Relaxed structures from a DFT study of NH3 adsorbed on Mo(110) precovered with 2.7 CH2CHCH2 per nm²

They can include metastable forms and reference structures, such as a clean host or a free molecule. Learned potentials proposed many of the starting structures, and made any amorphous part.

A slab (C9H18Mo64N), relaxed in rev-vdW-DF2 with the first 32 atoms held:
92
Lattice="10.9074 0 0 -3.6358 10.2836 0 0 0 22.5" pbc="T T F"
Mo 0 0 6
Mo 2.727 0 6
Mo 5.454 0 6
Mo 8.181 0 6
Mo -0.909 2.571 6
Mo 1.818 2.571 6
Mo 4.545 2.571 6
Mo 7.272 2.571 6
Mo -1.818 5.142 6
Mo 0.909 5.142 6
Mo 3.636 5.142 6
Mo 6.363 5.142 6
Mo -2.727 7.713 6
Mo 0 7.713 6
Mo 2.727 7.713 6
Mo 5.454 7.713 6
Mo 0.909 1.285 8.226
Mo 3.636 1.285 8.226
Mo 6.363 1.285 8.226
Mo 9.089 1.285 8.226
Mo 0 3.856 8.226
Mo 2.727 3.856 8.226
Mo 5.454 3.856 8.226
Mo 8.181 3.856 8.226
Mo -0.909 6.427 8.226
Mo 1.818 6.427 8.226
Mo 4.545 6.427 8.226
Mo 7.272 6.427 8.226
Mo -1.818 8.998 8.226
Mo 0.909 8.998 8.226
Mo 3.636 8.998 8.226
Mo 6.363 8.998 8.226
Mo 2.72 0.003 10.438
Mo 0.921 5.126 10.45
Mo 4.549 10.277 10.438
Mo -0.908 2.585 10.464
Mo 1.837 2.563 10.485
Mo 4.551 2.563 10.464
Mo 7.275 2.555 10.45
Mo 6.36 5.133 10.453
Mo -1.806 5.151 10.461
Mo 3.624 5.155 10.466
Mo 0.001 7.711 10.488
Mo 2.737 7.72 10.467
Mo 5.454 7.716 10.475
Mo 8.165 7.705 10.47
Mo -3.63 10.274 10.465
Mo 1.806 10.28 10.469
Mo 0.945 1.244 12.592
Mo 6.395 1.324 12.622
Mo 9.14 1.288 12.611
Mo -0.003 3.829 12.636
Mo 2.733 3.876 12.602
Mo 5.448 3.879 12.582
Mo -0.88 6.367 12.598
Mo 4.596 6.363 12.638
Mo 7.271 6.456 12.645
Mo 0.885 9.049 12.588
Mo 3.64 9.001 12.646
Mo 6.318 9.092 12.644
Mo 3.652 1.278 12.71
Mo 8.168 3.85 12.695
Mo 1.816 6.467 12.737
Mo -1.81 8.95 12.736
C 6.718 2.996 14.367
C -2.177 7.253 14.38
C 2.163 8.171 14.378
C 9.2 2.85 14.485
C 3.112 5.88 14.542
C -3.106 9.556 14.537
H 6.622 1.872 14.628
H 7.709 6.787 14.647
H 3.175 8.658 14.646
H 9.136 1.728 14.684
H 4.158 6.298 14.72
H 6.754 9.148 14.727
H 5.832 3.542 14.794
C 7.983 3.579 14.834
H -1.386 6.573 14.798
H 1.356 8.835 14.788
H -0.775 3.234 14.949
C 2.032 6.796 14.873
C -2.031 8.629 14.873
H 0.591 0.275 15.005
N 3.576 1.367 15.015
H 3.052 4.881 15.009
H 2.907 2.101 15.277
H 3.236 0.473 15.383
H 4.48 1.576 15.452
H 7.987 4.395 15.562
H 1.253 6.531 15.593
H -1.29 8.848 15.65

A slab (C9H18Mo64N), relaxed in rev-vdW-DF2 with the first 32 atoms held:
92
Lattice="10.9074 0 0 -3.6358 10.2836 0 0 0 22.5" pbc="T T F"
Mo 0 0 6
Mo 2.727 0 6
Mo 5.454 0 6
Mo 8.181 0 6
Mo -0.909 2.571 6
Mo 1.818 2.571 6
Mo 4.545 2.571 6
Mo 7.272 2.571 6
Mo -1.818 5.142 6
Mo 0.909 5.142 6
Mo 3.636 5.142 6
Mo 6.363 5.142 6
Mo -2.727 7.713 6
Mo 0 7.713 6
Mo 2.727 7.713 6
Mo 5.454 7.713 6
Mo 0.909 1.285 8.226
Mo 3.636 1.285 8.226
Mo 6.363 1.285 8.226
Mo 9.089 1.285 8.226
Mo 0 3.856 8.226
Mo 2.727 3.856 8.226
Mo 5.454 3.856 8.226
Mo 8.181 3.856 8.226
Mo -0.909 6.427 8.226
Mo 1.818 6.427 8.226
Mo 4.545 6.427 8.226
Mo 7.272 6.427 8.226
Mo -1.818 8.998 8.226
Mo 0.909 8.998 8.226
Mo 3.636 8.998 8.226
Mo 6.363 8.998 8.226
Mo 9.996 2.566 10.446
Mo -2.719 7.719 10.449
Mo 10.889 0.004 10.465
Mo 1.807 2.561 10.458
Mo 4.531 2.571 10.451
Mo 7.287 2.56 10.48
Mo 0.922 5.141 10.467
Mo 6.366 5.128 10.466
Mo 9.085 5.141 10.463
Mo 3.642 5.16 10.459
Mo 0.008 7.711 10.457
Mo 2.705 7.719 10.461
Mo 5.452 7.702 10.489
Mo -0.892 10.278 10.469
Mo 1.835 10.281 10.458
Mo 4.554 10.276 10.472
Mo 0.952 1.307 12.618
Mo 3.715 1.264 12.598
Mo 6.325 1.336 12.6
Mo -0.01 3.898 12.605
Mo 5.489 3.901 12.636
Mo 8.293 3.862 12.644
Mo -0.974 6.433 12.618
Mo 1.783 6.399 12.615
Mo 4.497 6.463 12.606
Mo -1.798 8.972 12.578
Mo 3.644 9.025 12.617
Mo 6.462 9.014 12.648
Mo 2.741 3.833 12.695
Mo 7.23 6.448 12.738
Mo 0.876 8.99 12.708
Mo 9.091 1.267 12.764
C 7.526 0.397 14.364
C 2.476 2.219 14.384
C 5.78 5.541 14.392
C 1.471 4.494 14.476
C 8.264 5.441 14.525
C 9.955 0.114 14.635
H 5.69 4.418 14.641
H 3.759 9.552 14.599
H 1.479 1.741 14.652
H 0.44 4.058 14.691
H 8.228 4.315 14.708
H 6.146 9.275 14.729
H 6.635 0.952 14.772
H 3.299 1.582 14.802
C 2.586 3.616 14.829
H 4.878 6.058 14.816
C 8.781 0.903 14.915
H 1.522 5.513 14.914
C 7.031 6.136 14.875
H -1.722 5.839 14.994
N 0.995 8.883 15.015
H -0.038 0.39 15.168
H 1.743 8.242 15.302
H 0.102 8.517 15.361
H 1.167 9.801 15.44
H 3.36 3.923 15.538
H 8.789 1.722 15.638
H 7.018 6.952 15.602

A slab (C9H18Mo64N), relaxed in rev-vdW-DF2 with the first 32 atoms held:
92
Lattice="10.9074 0 0 -3.6358 10.2836 0 0 0 22.5" pbc="T T F"
Mo 0 0 6
Mo 2.727 0 6
Mo 5.454 0 6
Mo 8.181 0 6
Mo -0.909 2.571 6
Mo 1.818 2.571 6
Mo 4.545 2.571 6
Mo 7.272 2.571 6
Mo -1.818 5.142 6
Mo 0.909 5.142 6
Mo 3.636 5.142 6
Mo 6.363 5.142 6
Mo -2.727 7.713 6
Mo 0 7.713 6
Mo 2.727 7.713 6
Mo 5.454 7.713 6
Mo 0.909 1.285 8.226
Mo 3.636 1.285 8.226
Mo 6.363 1.285 8.226
Mo 9.089 1.285 8.226
Mo 0 3.856 8.226
Mo 2.727 3.856 8.226
Mo 5.454 3.856 8.226
Mo 8.181 3.856 8.226
Mo -0.909 6.427 8.226
Mo 1.818 6.427 8.226
Mo 4.545 6.427 8.226
Mo 7.272 6.427 8.226
Mo -1.818 8.998 8.226
Mo 0.909 8.998 8.226
Mo 3.636 8.998 8.226
Mo 6.363 8.998 8.226
Mo -0.913 2.582 10.431
Mo 4.545 2.56 10.444
Mo 8.186 7.694 10.44
Mo 5.437 0.009 10.478
Mo 10.905 0.001 10.476
Mo 1.82 2.565 10.478
Mo 7.276 2.564 10.466
Mo -1.798 5.143 10.474
Mo 0.922 5.14 10.472
Mo 3.639 5.13 10.457
Mo 6.365 5.154 10.466
Mo -0.008 7.715 10.467
Mo 2.718 7.699 10.458
Mo 5.468 7.721 10.463
Mo -0.906 10.279 10.473
Mo 4.532 10.28 10.455
Mo 0.88 1.321 12.576
Mo 6.347 1.398 12.623
Mo 8.218 3.819 12.596
Mo 2.765 3.9 12.636
Mo 5.495 3.87 12.609
Mo 7.29 6.391 12.648
Mo -0.914 6.452 12.596
Mo 1.784 6.491 12.61
Mo 6.402 8.941 12.584
Mo -1.814 9.005 12.637
Mo 3.669 9.039 12.627
Mo 9.119 1.246 12.718
Mo 0.019 3.86 12.696
Mo 4.527 6.428 12.696
Mo 1.004 9 12.666
Mo 3.62 1.278 12.772
C 2.024 0.38 14.376
C 3.092 5.588 14.377
C 5.112 9.862 14.368
C 7.894 1.931 14.519
C 5.575 5.443 14.484
C 4.456 0.087 14.638
H 2.995 4.465 14.638
H 4.09 9.405 14.642
H -1.767 9.547 14.63
H 6.837 1.606 14.733
H 5.516 4.321 14.684
H 0.633 9.251 14.743
H 1.138 0.928 14.788
H 2.207 6.136 14.801
C 4.358 6.171 14.837
H 5.898 9.171 14.781
C 3.289 0.892 14.911
C 8.937 0.956 14.852
H 6.508 5.831 14.943
H 8.012 2.939 14.969
N -0.044 3.971 15.001
H 5.364 0.351 15.187
H -0.668 4.739 15.27
H -0.416 3.097 15.387
H 0.876 4.142 15.419
H 9.69 1.151 15.624
H 4.368 6.995 15.556
H 3.303 1.694 15.654
